Relaxed structures: P63/mmc NiSb(10-11) on P-6m2 WC(10-10)

1 cell of NiSb(10-11) on 3 of WC(10-10), with [1-210] along [1-213]; the film is strained by +4.0% and −1.0% in the plane and −1.0% along its normal. The learned potential PET-MAD placed the film on the substrate, for up to three pairs of terminations. DFT then relaxed up to 6 Å on each side of the interface, with the rest of the substrate held and the rest of the film rigid, and the same atoms of each slab alone.

The interface (15 C, 10 Ni, 10 Sb and 15 W atoms), relaxed in r2SCAN+rVV10:
50
Lattice="2.8329 2.9049 0 -5.6658 2.9049 0 0 0 38.4" pbc="T T F"
W -2.835 2.904 6.853
W -0.002 2.904 6.853
W 2.83 2.904 6.853
C -1.42 1.452 7.579
C 1.413 1.452 7.579
C -1.42 4.357 7.579
W -0.001 1.452 9.284
W -2.834 4.357 9.284
W -0.001 4.357 9.284
C -4.254 2.905 10.14
C -1.421 2.905 10.14
C 1.411 2.905 10.14
W 0 0 11.814
W -2.833 2.905 11.814
W 0 2.905 11.814
C -1.416 1.452 12.652
C 1.416 1.452 12.652
C -1.416 4.357 12.652
W -2.833 1.453 14.334
W -0.003 1.451 14.329
W -2.833 4.36 14.328
C -4.25 2.907 15.159
C -1.407 2.909 15.173
C 1.403 2.903 15.169
W -0.002 0.003 16.832
W -2.826 2.923 16.835
W 0 2.916 16.872
C -1.457 1.455 17.615
C -4.252 4.325 17.558
C -1.364 4.421 17.622
Ni -4.321 3.069 19.041
Ni 0.124 4.227 19.191
Sb -0.284 1.811 19.867
Sb -2.564 4.189 20.387
Ni 1.391 3.066 21.47
Sb -2.981 1.739 22.769
Ni -2.732 4.391 22.902
Sb 0.344 1.227 23.09
Ni -1.253 2.875 24.325
Sb -2.863 4.538 25.512
Ni 0.221 1.364 25.722
Sb 0.471 4.001 25.931
Ni -3.973 2.763 27.092
Sb 0.09 1.501 28.349
Ni 0.326 4.162 28.514
Sb -2.238 3.879 28.668
Ni 1.79 2.651 29.902
Sb -2.65 1.477 31.128
Ni -2.326 4.002 31.105
Sb -4.872 3.665 31.514

The strained slab of P63/mmc NiSb(10-11) alone (10 Ni and 10 Sb atoms), relaxed in r2SCAN+rVV10:
20
Lattice="2.8329 2.9049 0 -5.6658 2.9049 0 0 0 25.6" pbc="T T F"
Ni -4.523 3.202 6.609
Sb -0.429 2.003 7.33
Ni -2.937 1.636 7.753
Sb -2.664 4.22 7.772
Ni 1.389 3.028 9.022
Sb -3.022 1.773 10.253
Ni -2.775 4.412 10.37
Sb 0.297 1.247 10.564
Ni -1.296 2.904 11.79
Sb -2.906 4.567 12.977
Ni 0.179 1.393 13.187
Sb 0.429 4.03 13.397
Ni -4.015 2.792 14.557
Sb 0.048 1.53 15.815
Ni 0.284 4.191 15.98
Sb -2.281 3.909 16.133
Ni 1.748 2.68 17.368
Sb -2.692 1.506 18.594
Ni -2.368 4.031 18.57
Sb 0.751 0.789 18.979

The interface (15 C, 10 Ni, 10 Sb and 15 W atoms), relaxed in r2SCAN+rVV10:
50
Lattice="2.8329 2.9049 0 -5.6658 2.9049 0 0 0 38.4" pbc="T T F"
W -2.835 2.904 6.692
W -0.002 2.904 6.692
W 2.83 2.904 6.692
C -1.42 1.452 7.419
C 1.413 1.452 7.419
C -1.42 4.357 7.419
W -0.001 1.452 9.123
W -2.834 4.357 9.123
W -0.001 4.357 9.123
C -4.254 2.905 9.979
C -1.421 2.905 9.979
C 1.411 2.905 9.979
W 0 0 11.653
W -2.833 2.905 11.653
W 0 2.905 11.653
C -1.416 1.452 12.492
C 1.416 1.452 12.492
C -1.416 4.357 12.492
W -2.832 1.453 14.169
W 0.001 1.454 14.168
W -2.833 4.359 14.166
C -4.252 2.906 15
C -1.413 2.905 15.008
C 1.416 2.907 15.006
W 0 0.002 16.666
W -2.838 2.91 16.655
W 0.01 2.892 16.682
C -1.437 1.468 17.404
C -4.247 4.356 17.412
C -1.408 4.351 17.378
Ni 1.331 1.538 19.398
Sb -1.767 4.726 19.462
Sb -1.239 1.235 19.606
Ni -2.781 2.87 20.855
Sb 1.221 1.671 22.062
Ni -1.375 1.421 22.368
Sb -1.081 4.003 22.543
Ni -2.693 5.682 23.663
Sb -1.472 1.538 24.897
Ni -1.221 4.173 25.107
Sb -3.803 3.906 25.317
Ni 0.253 2.662 26.505
Sb -1.349 4.315 27.713
Ni -3.934 4.055 27.901
Sb -0.854 0.887 28.048
Ni -2.461 2.541 29.268
Sb -4.079 4.25 30.491
Ni -0.975 1.034 30.553
Sb -0.648 3.575 30.952
Ni -2.22 5.264 31.674

The strained slab of P63/mmc NiSb(10-11) alone (10 Ni and 10 Sb atoms), relaxed in r2SCAN+rVV10:
20
Lattice="2.8329 2.9049 0 -5.6658 2.9049 0 0 0 25.6" pbc="T T F"
Sb -1.902 4.854 6.593
Sb -1.262 1.222 6.997
Ni 1.241 1.599 7.035
Ni -2.858 2.916 8.183
Sb 1.208 1.681 9.481
Ni -1.37 1.406 9.617
Sb -1.135 4.057 9.755
Ni -2.712 5.693 11.053
Sb -1.49 1.56 12.203
Ni -1.238 4.196 12.413
Sb -3.821 3.928 12.623
Ni 0.235 2.684 13.811
Sb -1.367 4.338 15.019
Ni -3.952 4.077 15.207
Sb -0.871 0.909 15.354
Ni -2.478 2.564 16.574
Sb -4.097 4.272 17.797
Ni -0.992 1.056 17.86
Sb -0.665 3.597 18.258
Ni -2.238 5.286 18.98
